Relaxed structures from a DFT study of an O vacancy holding one H in amorphous In-Ga-Zn oxide (In:Ga:Zn = 3:1:2)

They can include metastable forms and reference structures, such as a clean host or a free molecule. Learned potentials proposed many of the starting structures, and made any amorphous part.

A periodic cell (Ga12HIn36O95Zn24, charge +1), relaxed in HSE06:
168
Lattice="13.0442 0 0 0 13.0442 0 0 0 13.0442" pbc="T T T"
O 11.63 10.057 0.139
O 8.867 9.658 0.237
O 3.426 13.01 0.164
In 2.235 11.262 0.582
In 7.564 0.271 0.651
O 9.037 1.71 0.705
O 1.115 7.886 0.688
Ga 12.178 1.395 0.831
O 0.922 1.684 0.909
O 9.661 4.265 1.071
O 8.253 6.872 1.12
O 6.335 4.317 1.213
O 3.613 5.526 1.224
In 10.114 11.252 1.231
O 11.643 12.761 1.273
Ga 7.942 8.631 1.419
O 3.572 2.289 1.523
O 6.115 8.976 1.476
Zn 5.231 7.021 1.618
O 4.187 11.17 1.719
In 10.136 6.131 1.835
In 12.754 9.074 1.766
In 4.49 0.282 1.996
Ga 9.593 2.742 2.122
Zn 4.491 3.934 2.073
In 2.203 6.912 2.151
O 1.015 10.832 2.18
O 11.433 2.377 2.326
O 6.457 0.572 2.411
O 11.213 7.75 2.541
O 3.831 8.062 2.714
In 1.939 1.861 2.763
O 11.32 10.376 2.816
In 12.498 12.051 3.042
O 8.441 9.025 3.137
In 7.225 4.635 3.161
In 4.842 9.845 3.173
O 11.614 5.203 3.279
O 8.39 2.867 3.448
O 5.894 6.365 3.388
O 1.022 3.529 3.522
O 0.848 8.081 3.457
Ga 12.207 3.531 3.569
In 8.342 11.661 3.556
O 0.825 0.38 3.748
O 5.536 3.433 3.66
O 8.722 6 3.741
O 3.486 0.703 3.886
O 2.759 5.766 3.858
O 6.324 11.133 3.937
Zn 10.291 9.211 3.999
In 6.791 1.666 4.203
In 12.33 6.899 4.21
In 7.308 7.668 4.171
Zn 2.318 12.184 4.283
O 3.362 10.584 4.506
Zn 1.832 9.307 4.627
In 4.16 7.045 4.74
O 11.442 12.664 4.738
Ga 1.857 4.543 4.849
H 6.337 11.015 4.896
O 7.977 0.116 5.003
O 5.469 8.71 4.995
O 9.231 10.505 5.227
O 12.024 2.961 5.322
O 11.514 8.427 5.373
Zn 5.111 4.052 5.462
In 12.672 1.018 5.628
O 3.087 3.515 5.708
O 0.504 5.588 5.704
Zn 8.825 5.594 5.691
O 7.302 4.378 5.757
O 1.053 10.805 5.811
O 2.762 8.151 5.926
O 5.611 2.04 5.998
In 3.522 1.478 6.096
O 7.857 7.552 6.117
In 4.371 10.088 6.347
In 10.35 12.015 6.348
O 1.512 0.62 6.386
O 4.878 5.834 6.425
Zn 12.147 4.459 6.599
Zn 12.691 9.713 6.62
O 10.52 5.697 6.681
Zn 7.394 12.51 6.747
Zn 1.373 7.101 6.848
In 8.201 9.577 6.915
O 3.704 12.13 6.907
O 6.357 10.857 6.965
Zn 11.056 7.556 7.122
Ga 1.839 11.95 7.081
O 11.281 0.707 7.275
In 7.199 3.002 7.299
In 6.426 6.834 7.554
O 7.829 1.065 7.706
O 12.911 8.065 7.665
O 11.763 11.056 7.671
Zn 10.407 2.232 7.821
O 9.005 11.411 7.822
Zn 3.897 5.352 8.076
O 9.767 8.62 8.059
O 3.502 1.579 8.223
O 9.059 3.451 8.236
O 4.134 9.564 8.336
O 11.626 3.869 8.404
Ga 9.976 5.059 8.413
O 8.166 5.996 8.385
O 2.251 6.434 8.42
O 7.137 8.628 8.59
Zn 4.291 12.942 8.653
O 6.125 3.926 8.842
O 1.328 11.777 8.805
Zn 12.49 12.625 8.819
Zn 3.334 7.951 9.044
O 3.083 4.017 9.205
O 5.014 6.797 9.179
In 5.884 10.283 9.213
In 10.423 10.351 9.163
O 0.038 1.332 9.372
Ga 8.713 7.637 9.442
In 1.928 2.089 9.489
O 10.32 6.448 9.642
Zn 0.09 8.159 9.604
In 7.709 0.593 9.662
O 5.698 1.024 9.85
In 4.694 2.898 9.918
Zn 7.349 4.973 9.928
O 7.293 11.66 9.96
In 1.68 5.341 10.177
O 1.898 8.784 10.192
O 4.256 11.715 10.17
In 12.153 2.877 10.335
In 2.381 10.793 10.35
O 11.22 12.08 10.418
O 11.856 9.363 10.471
O 13.012 6.439 10.571
O 9.137 9.275 10.574
O 9.242 1.476 10.691
O 0.983 3.501 10.813
O 7.687 6.751 10.837
Zn 5.881 7.518 10.822
O 3.28 1.62 11.068
Ga 11.346 5.96 11.124
O 10.872 4.189 11.198
O 6.056 9.433 11.244
Ga 10.353 0.241 11.512
O 2.869 6.385 11.517
In 4.87 0.142 11.627
In 7.861 10.631 11.647
Zn 12.464 10.912 11.582
O 7.682 4.113 11.748
O 4.822 3.975 11.794
O 1.154 11.559 11.854
Zn 2.086 8.105 12.071
In 10.509 8.703 12.071
O 11.437 1.633 12.175
In 9.471 3.134 12.243
O 3.195 9.79 12.427
Ga 4.138 5.545 12.481
O 9.166 12.236 12.507
O 6.221 1.51 12.634
Ga 6.28 3.323 12.74
Zn 7.492 5.985 12.671
O 5.553 6.734 12.679
O 10.787 6.789 12.659
O 6.319 11.823 12.737
Zn 2.506 1.758 12.828
In 5.117 10.09 13.042

A periodic cell (Ga12HIn36O95Zn24, charge +1), relaxed in r2SCAN:
168
Lattice="13.0442 0 0 0 13.0442 0 0 0 13.0442" pbc="T T T"
O 3.324 0.076 0.103
O 11.705 10.026 0.14
O 8.9 9.668 0.233
O 5.964 1.443 0.303
In 2.24 11.334 0.546
O 8.918 1.679 0.626
O 1.213 8.01 0.718
Ga 12.152 1.389 0.823
In 7.633 0.082 0.859
O 0.893 1.665 0.889
O 9.662 4.244 0.951
O 8.27 6.865 1.018
O 6.329 4.447 1.235
In 10.178 11.217 1.165
O 3.672 5.668 1.278
O 11.649 12.745 1.289
Ga 7.956 8.593 1.382
O 6.119 8.964 1.426
O 3.434 2.51 1.491
O 4.228 11.294 1.601
Zn 5.279 7.044 1.662
In 4.445 0.63 1.789
In 10.117 6.114 1.815
In 12.778 9.086 1.8
Ga 9.537 2.749 2.01
Zn 4.448 4.06 2.129
In 2.234 6.96 2.208
O 11.36 2.343 2.295
O 1.166 11.026 2.325
O 11.233 7.766 2.531
O 6.277 0.367 2.782
In 1.863 1.887 2.769
O 11.331 10.407 2.827
O 3.864 8.092 2.887
In 4.761 9.948 3.028
O 8.563 9.06 3.056
In 12.445 12.121 3.128
In 7.218 4.763 3.239
O 11.615 5.204 3.184
O 8.32 2.861 3.313
O 0.931 3.582 3.438
H 6.155 12.652 3.378
Ga 12.124 3.518 3.522
O 5.969 6.572 3.485
O 0.846 8.093 3.46
O 8.831 6.007 3.634
O 3.418 0.635 3.721
O 5.508 3.501 3.663
In 8.234 11.367 3.666
O 0.756 0.458 3.845
O 2.78 5.697 3.872
Zn 2.298 12.036 3.856
Zn 10.345 9.121 3.977
In 12.331 6.852 4.199
O 6.421 10.334 4.169
In 7.118 8.152 4.294
In 6.88 1.839 4.384
O 3.386 10.525 4.507
Zn 1.844 9.256 4.699
Ga 1.769 4.505 4.817
O 11.334 12.76 4.767
In 4.121 6.989 4.872
O 7.795 0.004 4.966
O 11.929 2.997 5.281
O 9.314 10.464 5.277
Zn 4.867 3.966 5.434
O 11.528 8.389 5.376
O 2.933 3.349 5.614
O 7.493 4.274 5.617
Zn 8.858 5.724 5.566
In 12.602 1.093 5.69
O 0.433 5.538 5.697
O 0.938 10.776 5.69
O 5.459 8.349 5.816
O 5.538 2.096 6.023
O 8.049 7.617 6.035
O 2.614 8.023 5.957
In 3.472 1.349 6.09
In 4.55 10.222 6.305
O 4.867 5.641 6.432
In 10.355 12.046 6.408
O 1.396 0.685 6.554
Zn 12.054 4.415 6.609
Zn 12.656 9.65 6.59
O 10.488 5.688 6.69
O 3.616 12.194 6.709
Zn 7.3 12.577 6.761
Zn 1.287 6.979 6.89
Ga 1.73 11.918 6.899
In 8.242 9.632 6.977
Zn 11.021 7.525 7.126
O 6.372 10.956 7.147
In 7.124 3.154 7.312
O 11.195 0.764 7.352
In 6.368 7.019 7.396
O 7.737 1.155 7.675
O 12.872 8.03 7.682
O 11.868 11.083 7.678
O 9.051 11.449 7.905
Zn 10.238 2.202 8.032
O 9.803 8.639 8.081
Zn 4.007 5.332 8.172
O 3.652 1.51 8.268
O 8.087 6.061 8.315
O 8.911 3.496 8.447
O 11.533 3.833 8.406
Ga 9.886 5.082 8.409
O 2.274 6.401 8.432
O 4.022 9.747 8.35
O 7.154 8.687 8.602
Zn 3.757 12.701 8.628
O 1.58 11.859 8.742
O 5.978 4.062 8.808
Zn 12.568 12.631 8.795
Zn 3.305 8.013 8.876
O 4.996 6.914 9.106
O 3.075 3.98 9.204
In 5.866 10.346 9.226
In 10.494 10.342 9.179
O 0.076 1.309 9.37
In 1.962 2.084 9.422
Ga 8.674 7.638 9.435
In 7.755 0.645 9.639
Zn 0.089 8.099 9.602
O 10.269 6.45 9.65
Zn 7.304 4.993 9.886
In 4.713 2.913 9.992
O 7.258 11.748 9.987
In 1.684 5.309 10.187
O 1.891 8.728 10.175
O 4.301 11.791 10.209
In 12.16 2.857 10.326
In 2.444 10.713 10.345
O 11.332 12.045 10.393
O 6.101 1.455 10.537
O 9.446 1.476 10.502
O 12.991 6.384 10.54
O 11.888 9.316 10.488
O 9.154 9.262 10.576
O 7.665 6.702 10.838
Zn 5.871 7.514 10.779
O 1.007 3.444 10.861
O 3.288 1.611 11.03
Ga 11.32 5.934 11.113
O 10.858 4.17 11.171
O 6.092 9.44 11.207
Ga 10.434 0.215 11.447
O 2.834 6.344 11.567
In 7.911 10.654 11.607
Zn 12.522 10.855 11.562
In 4.909 0.192 11.685
O 7.558 4.001 11.754
O 1.178 11.57 11.803
O 4.755 3.92 11.932
In 9.417 3.1 12.141
Zn 2.112 8.093 12.056
In 10.52 8.664 12.08
O 11.443 1.623 12.171
O 3.205 9.817 12.378
O 9.258 12.213 12.442
Ga 4.149 5.56 12.515
O 5.535 6.783 12.648
Zn 2.39 1.877 12.72
Zn 7.402 5.885 12.688
O 10.847 6.762 12.681
O 6.382 11.831 12.744
Ga 6.223 3.238 12.882
In 5.146 10.091 12.974

A periodic cell (Ga12HIn36O95Zn24, charge +1), relaxed in HSE06:
168
Lattice="13.0442 0 0 0 13.0442 0 0 0 13.0442" pbc="T T T"
O 3.394 0.047 0.122
O 5.961 1.485 0.102
O 11.666 10.031 0.191
O 8.886 9.631 0.26
O 8.969 1.704 0.561
In 2.262 11.342 0.571
In 7.601 0.194 0.712
O 1.213 8.02 0.746
Ga 12.17 1.358 0.806
O 0.915 1.616 0.901
O 9.673 4.282 0.877
O 8.226 6.816 1.086
O 6.261 4.463 1.156
O 3.656 5.679 1.286
In 10.128 11.212 1.256
O 11.619 12.742 1.323
Ga 7.951 8.567 1.422
O 6.124 8.985 1.426
O 3.486 2.456 1.535
O 4.236 11.273 1.636
Zn 5.24 7.098 1.656
In 4.498 0.553 1.836
In 10.149 6.107 1.797
In 12.775 9.079 1.815
Ga 9.58 2.79 1.931
Zn 4.43 4.055 2.145
O 11.381 2.369 2.243
In 2.236 6.974 2.228
O 1.184 11.053 2.334
O 6.439 0.496 2.509
O 11.244 7.746 2.517
In 1.878 1.852 2.775
O 3.856 8.108 2.908
O 11.38 10.382 2.864
In 7.239 4.887 2.985
O 8.579 9 3.092
In 4.789 9.95 3.058
In 12.44 12.121 3.141
O 8.326 2.995 3.168
O 11.638 5.198 3.173
H 6.669 0.104 3.399
O 0.955 3.571 3.396
Ga 12.152 3.51 3.492
O 5.995 6.629 3.456
O 0.841 8.082 3.471
O 8.855 5.958 3.64
In 8.218 11.329 3.641
O 3.412 0.595 3.699
O 5.575 3.674 3.689
O 0.733 0.464 3.847
Zn 2.307 12.007 3.846
O 2.787 5.699 3.88
Zn 10.35 9.127 3.996
In 12.325 6.851 4.188
O 6.453 10.265 4.19
In 7.125 8.155 4.348
In 7.002 2.18 4.494
O 3.412 10.507 4.535
O 7.48 0.104 4.745
Zn 1.87 9.229 4.722
Ga 1.751 4.502 4.79
O 11.352 12.695 4.82
In 4.129 6.984 4.885
O 11.959 2.973 5.245
O 9.26 10.531 5.326
Zn 4.8 3.969 5.447
O 11.513 8.362 5.382
Zn 8.835 5.588 5.534
O 2.897 3.326 5.581
In 12.593 1.07 5.691
O 7.668 3.945 5.685
O 0.414 5.517 5.68
O 0.965 10.725 5.735
O 5.442 8.344 5.84
O 2.6 7.962 5.957
In 3.448 1.351 6.124
O 5.487 2.129 6.051
O 8.043 7.587 6.064
In 4.578 10.234 6.314
O 4.903 5.644 6.436
O 1.385 0.649 6.535
In 10.395 12.014 6.493
Zn 7.049 12.684 6.542
Zn 12.018 4.387 6.584
Zn 12.669 9.619 6.625
O 10.446 5.643 6.697
O 3.623 12.203 6.719
Zn 1.266 6.94 6.902
Ga 1.741 11.9 6.911
In 8.258 9.673 7.028
Zn 10.984 7.491 7.115
O 6.386 11.005 7.14
O 11.179 0.771 7.338
In 7.08 3.086 7.439
In 6.369 7.057 7.413
O 7.733 1.086 7.603
O 12.846 7.99 7.696
O 11.913 11.062 7.731
Zn 10.225 2.208 8.022
O 9.136 11.402 8.007
O 9.804 8.618 8.105
Zn 4.025 5.352 8.197
O 3.584 1.51 8.282
O 8.062 6.049 8.324
O 4.06 9.749 8.328
O 11.5 3.801 8.392
Ga 9.854 5.05 8.417
O 2.276 6.409 8.448
O 8.88 3.464 8.539
O 7.158 8.714 8.606
Zn 3.713 12.702 8.651
O 5.932 4.079 8.829
O 1.606 11.848 8.76
Zn 3.298 8.036 8.863
Zn 12.603 12.6 8.865
O 4.998 6.942 9.103
O 3.063 3.988 9.205
In 10.527 10.304 9.223
In 5.862 10.352 9.238
O 0.075 1.309 9.367
Ga 8.68 7.632 9.44
In 1.941 2.109 9.454
In 7.773 0.539 9.556
Zn 0.093 8.097 9.618
O 10.241 6.408 9.659
Zn 7.284 5.01 9.884
In 4.68 2.894 9.975
O 7.266 11.693 10.016
In 1.683 5.324 10.19
O 1.9 8.751 10.185
O 4.279 11.774 10.219
O 6.043 1.36 10.316
In 12.152 2.838 10.32
In 2.43 10.724 10.396
O 11.327 12.03 10.448
O 9.38 1.411 10.532
O 12.978 6.377 10.543
O 11.904 9.31 10.538
O 9.17 9.242 10.608
O 0.974 3.475 10.82
O 7.646 6.731 10.832
Zn 5.854 7.542 10.785
O 3.273 1.612 11.046
Ga 11.312 5.922 11.111
O 10.867 4.15 11.166
O 6.077 9.455 11.225
Ga 10.404 0.196 11.486
In 4.919 0.201 11.64
O 2.805 6.347 11.588
In 7.911 10.618 11.638
Zn 12.498 10.868 11.637
O 7.546 4.026 11.716
O 4.725 3.958 11.877
O 1.176 11.555 11.85
In 9.386 3.11 12.075
Zn 2.115 8.105 12.077
In 10.526 8.672 12.114
O 11.468 1.583 12.151
O 3.214 9.827 12.412
Ga 4.132 5.577 12.524
O 9.227 12.198 12.499
O 5.512 6.801 12.645
Zn 7.399 5.937 12.656
O 10.822 6.762 12.667
O 6.376 11.842 12.73
Zn 2.452 1.83 12.779
Ga 6.187 3.277 12.803
In 5.151 10.122 12.991

A periodic cell (Ga12HIn36O95Zn24, charge +1), relaxed in r2SCAN:
168
Lattice="13.0442 0 0 0 13.0442 0 0 0 13.0442" pbc="T T T"
O 3.336 0.075 0.149
O 5.97 1.48 0.191
O 8.802 9.737 0.247
O 11.545 10.023 0.266
O 8.953 1.705 0.617
O 1.175 7.655 0.604
In 2.138 11.419 0.704
In 7.59 0.162 0.805
Ga 12.178 1.39 0.846
O 0.869 1.925 0.883
O 9.676 4.243 1.007
O 8.314 6.919 0.973
In 10.075 11.362 1.237
O 6.382 4.439 1.277
O 3.696 5.584 1.25
O 11.761 12.718 1.35
Ga 7.899 8.618 1.384
O 6.051 8.972 1.402
O 3.547 2.449 1.496
In 12.784 8.795 1.6
Zn 5.297 6.966 1.658
O 4.132 11.302 1.698
In 4.596 0.564 1.811
In 10.134 6.114 1.807
Ga 9.51 2.735 2.06
Zn 4.522 4.025 2.136
O 0.861 10.482 2.067
In 2.225 6.8 2.189
O 11.343 2.323 2.321
O 6.467 0.211 2.649
O 11.178 7.816 2.556
In 1.983 1.856 2.726
O 1.547 12.879 2.85
O 3.834 7.984 2.879
In 4.73 9.844 2.98
O 11.823 5.211 3.056
O 8.453 9.074 3.074
O 11.063 10.614 3.109
In 12.76 11.963 3.101
O 8.298 2.806 3.377
In 7.272 4.726 3.356
O 0.843 7.941 3.395
Ga 12.111 3.497 3.536
O 5.994 6.534 3.477
O 8.939 5.969 3.634
O 5.527 3.478 3.699
In 7.925 11.503 3.67
O 0.901 3.221 3.783
O 2.769 5.534 3.848
H 10.618 11.1 3.828
O 3.722 0.898 3.945
Zn 10.185 8.937 4
Zn 2.912 12.189 4.036
In 6.735 1.659 4.24
In 12.341 6.822 4.234
In 7.032 8.157 4.319
O 6.293 10.282 4.262
O 3.396 10.433 4.497
Zn 1.795 9.214 4.596
O 11.752 12.741 4.781
Ga 1.778 4.431 4.92
In 4.064 6.927 4.868
O 7.866 0.057 5.046
O 9.31 10.584 5.21
O 11.695 3.057 5.286
O 11.479 8.355 5.373
Zn 4.909 3.983 5.459
Zn 8.887 5.853 5.596
O 0.898 10.683 5.632
O 7.477 4.495 5.669
O 0.411 5.481 5.735
O 2.986 3.436 5.839
O 5.415 8.292 5.824
In 12.487 1.282 5.935
O 2.515 7.941 5.853
O 8.098 7.736 6.003
In 3.538 1.416 6.118
O 5.64 2.126 6.061
O 1.378 0.627 6.183
In 4.666 10.258 6.234
In 10.428 12.064 6.337
O 4.864 5.662 6.436
Zn 11.984 4.433 6.63
Zn 12.646 9.64 6.604
O 3.568 12.188 6.599
O 10.488 5.743 6.733
Ga 1.678 11.901 6.769
Zn 1.255 6.967 6.909
Zn 7.462 12.644 6.861
In 8.271 9.703 6.966
O 6.416 11.045 7.147
Zn 11.016 7.562 7.177
O 10.993 0.823 7.31
In 7.124 3.224 7.269
In 6.364 7.047 7.393
O 7.924 1.27 7.74
O 12.863 8.051 7.715
O 11.884 11.114 7.688
O 9.092 11.507 7.875
O 9.814 8.706 8.103
Zn 9.934 2.14 8.163
Zn 4.021 5.357 8.179
O 4.053 9.773 8.241
O 3.582 1.449 8.262
O 8.102 6.169 8.284
O 11.405 3.8 8.386
Ga 9.873 5.128 8.442
O 2.286 6.442 8.431
O 8.769 3.644 8.625
O 7.152 8.745 8.574
Zn 3.651 12.614 8.566
O 1.579 11.863 8.655
O 5.949 4.113 8.781
Zn 3.305 8.078 8.842
Zn 12.663 12.559 8.888
O 4.986 6.969 9.093
O 0.059 1.351 9.16
O 3.081 3.996 9.203
In 5.837 10.358 9.202
In 10.494 10.393 9.209
In 1.954 2.124 9.431
Ga 8.652 7.688 9.429
Zn 0.071 8.17 9.644
In 7.737 0.659 9.689
O 10.268 6.492 9.685
Zn 7.379 4.958 9.841
In 4.716 2.956 9.991
O 7.234 11.76 9.967
In 12.1 2.845 10.232
In 1.68 5.34 10.159
O 1.897 8.792 10.169
O 4.22 11.785 10.204
O 6.031 1.429 10.447
O 9.504 1.506 10.417
O 11.367 12.062 10.419
O 13.006 6.435 10.535
In 2.356 10.781 10.459
O 9.108 9.309 10.579
O 11.854 9.35 10.575
O 0.931 3.48 10.747
O 7.656 6.709 10.813
Zn 5.858 7.514 10.774
O 3.255 1.651 11.05
Ga 11.35 5.979 11.133
O 10.911 4.204 11.203
O 6.019 9.456 11.198
Ga 10.435 0.243 11.433
O 2.902 6.356 11.493
In 7.835 10.681 11.617
In 4.848 0.213 11.658
Zn 12.45 10.858 11.724
O 7.606 4.019 11.761
O 4.8 3.934 11.915
O 1.093 11.649 11.888
Zn 2.141 8.072 12.035
In 10.394 8.694 12.124
O 11.458 1.616 12.176
In 9.474 3.153 12.187
O 9.21 12.27 12.393
Ga 4.166 5.556 12.488
O 3.09 9.853 12.468
Zn 7.431 5.913 12.665
O 5.555 6.773 12.659
O 10.901 6.817 12.714
O 6.299 11.851 12.732
Zn 2.411 1.867 12.768
Ga 6.263 3.282 12.889
In 5.057 10.13 12.958

A periodic cell (Ga12HIn36O95Zn24, charge +1), relaxed in HSE06:
168
Lattice="13.0442 0 0 0 13.0442 0 0 0 13.0442" pbc="T T T"
O 3.336 0.046 0.159
O 5.95 1.483 0.162
O 8.805 9.727 0.236
O 11.544 10.031 0.278
O 8.926 1.723 0.623
O 1.219 7.761 0.643
In 2.213 11.315 0.568
In 7.567 0.183 0.781
Ga 12.143 1.391 0.845
O 0.873 1.757 0.917
O 9.693 4.246 1.008
O 8.332 6.912 0.958
O 6.369 4.427 1.275
O 3.704 5.615 1.263
In 10.024 11.341 1.257
O 11.666 12.736 1.344
Ga 7.916 8.604 1.381
O 6.073 8.96 1.402
O 3.52 2.429 1.498
In 12.818 8.888 1.633
O 4.143 11.256 1.643
Zn 5.313 6.97 1.669
In 4.583 0.547 1.813
In 10.136 6.12 1.816
O 0.886 10.644 2.007
Ga 9.5 2.747 2.063
Zn 4.515 4.012 2.112
In 2.258 6.868 2.203
O 11.341 2.349 2.309
O 11.226 7.825 2.528
O 6.46 0.235 2.607
In 1.98 1.849 2.755
O 3.866 8.019 2.902
In 4.741 9.877 2.985
In 12.687 12.028 3.047
O 11.793 5.241 3.075
O 8.48 9.013 3.069
O 11.083 10.6 3.104
O 8.28 2.799 3.37
In 7.26 4.718 3.353
O 0.864 8.024 3.403
O 1.289 0.058 3.451
Ga 12.15 3.528 3.491
O 6.01 6.543 3.49
O 0.954 3.387 3.599
O 8.936 5.926 3.619
O 5.522 3.479 3.685
In 7.959 11.51 3.66
H 10.662 11.075 3.842
O 3.75 0.862 3.894
O 2.773 5.624 3.864
Zn 10.201 8.925 3.992
In 6.706 1.659 4.216
In 12.374 6.856 4.201
O 6.332 10.274 4.214
Zn 2.827 12.214 4.165
In 7.031 8.173 4.313
O 3.425 10.458 4.51
Zn 1.827 9.234 4.669
O 11.662 12.682 4.793
Ga 1.776 4.472 4.868
In 4.081 6.957 4.888
O 7.803 0.054 5.02
O 11.835 3.028 5.242
O 9.295 10.579 5.218
Zn 4.905 3.99 5.443
O 11.492 8.344 5.366
Zn 8.867 5.832 5.582
O 7.465 4.46 5.665
O 0.413 5.501 5.707
O 0.936 10.674 5.726
O 2.966 3.423 5.75
O 5.422 8.319 5.833
In 12.48 1.203 5.873
O 2.542 7.947 5.9
O 5.611 2.127 6.044
O 8.082 7.73 5.992
In 3.518 1.437 6.131
In 4.65 10.262 6.262
O 1.348 0.672 6.363
O 4.871 5.669 6.433
In 10.421 12.039 6.372
Zn 11.98 4.412 6.593
Zn 12.65 9.639 6.644
O 3.553 12.217 6.593
O 10.481 5.717 6.713
Ga 1.668 11.929 6.832
Zn 7.444 12.638 6.837
Zn 1.252 6.952 6.913
In 8.276 9.688 6.959
O 6.404 11.036 7.145
Zn 11.012 7.542 7.155
O 10.997 0.821 7.286
In 7.107 3.205 7.262
In 6.369 7.055 7.386
O 7.895 1.256 7.741
O 12.854 8.03 7.717
O 11.876 11.11 7.727
O 9.088 11.473 7.875
Zn 9.933 2.129 8.139
O 9.817 8.693 8.096
Zn 4.036 5.351 8.188
O 3.563 1.472 8.268
O 8.096 6.163 8.264
O 4.059 9.789 8.269
O 11.404 3.783 8.367
Ga 9.876 5.107 8.416
O 2.291 6.417 8.429
O 8.765 3.633 8.59
O 7.162 8.743 8.564
Zn 3.666 12.649 8.575
O 1.59 11.86 8.697
O 5.948 4.081 8.784
Zn 3.312 8.06 8.819
Zn 12.657 12.554 8.936
O 4.997 6.973 9.079
O 3.083 3.988 9.214
In 5.866 10.361 9.199
In 10.487 10.371 9.216
O 0.056 1.33 9.262
Ga 8.663 7.671 9.411
In 1.944 2.121 9.45
Zn 0.063 8.151 9.646
In 7.715 0.667 9.688
O 10.266 6.464 9.658
Zn 7.387 4.944 9.816
In 4.704 2.955 10.006
O 7.255 11.762 9.962
In 12.099 2.865 10.222
In 1.685 5.34 10.157
O 1.903 8.761 10.151
O 4.236 11.793 10.196
O 5.995 1.407 10.421
O 9.468 1.489 10.431
In 2.403 10.732 10.383
O 13.003 6.415 10.533
O 11.334 12.048 10.452
O 9.122 9.3 10.583
O 11.848 9.34 10.573
O 0.921 3.497 10.729
O 7.664 6.694 10.787
Zn 5.882 7.518 10.761
O 3.243 1.647 11.063
Ga 11.339 5.971 11.115
O 10.9 4.195 11.192
O 6.059 9.46 11.184
Ga 10.408 0.245 11.449
O 2.883 6.323 11.52
In 7.859 10.688 11.606
In 4.838 0.208 11.658
Zn 12.443 10.853 11.72
O 7.615 4.01 11.764
O 1.132 11.552 11.821
O 4.804 3.941 11.916
Zn 2.153 8.056 12.022
In 10.412 8.697 12.129
O 11.426 1.625 12.185
In 9.479 3.158 12.2
O 3.178 9.809 12.397
O 9.187 12.278 12.422
Ga 4.175 5.559 12.501
Zn 7.446 5.92 12.643
O 5.563 6.771 12.644
O 10.883 6.814 12.681
O 6.305 11.853 12.712
Zn 2.413 1.837 12.793
Ga 6.266 3.284 12.881
In 5.119 10.105 12.952
